Relaxed crystal structures

Li2ThO3 (Immm), relaxed in r2SCAN:
{"group": "Immm", "cell": {"a": 3.175, "b": 4.033, "c": 10.378}, "sites": [["Th", "2a", 0, 0, 0], ["Li", "4i", 0, 0, 0.2972], ["O", "2c", 0.5, 0.5, 0], ["O", "4j", 0.5, 0, 0.1711]]}

Li2HfO3 (C2/c), relaxed in PBE:
{"group": "C2/c", "cell": {"a": 5.46, "b": 9.023, "c": 5.43, "beta": 113.07}, "sites": [["Hf", "4e", 0, 0.0905, 0.25], ["Li", "4e", 0, 0.4248, 0.25], ["Li", "4e", 0, 0.7396, 0.25], ["O", "4d", 0.25, 0.25, 0.5], ["O", "8f", 0.2718, 0.5755, 0.4828]]}

CsLi2Cl3 (Immm), relaxed in r2SCAN:
{"group": "Immm", "cell": {"a": 4.594, "b": 5.174, "c": 12.284}, "sites": [["Cs", "2a", 0, 0, 0], ["Li", "4i", 0, 0, 0.3072], ["Cl", "2c", 0.5, 0.5, 0], ["Cl", "4j", 0.5, 0, 0.2325]]}
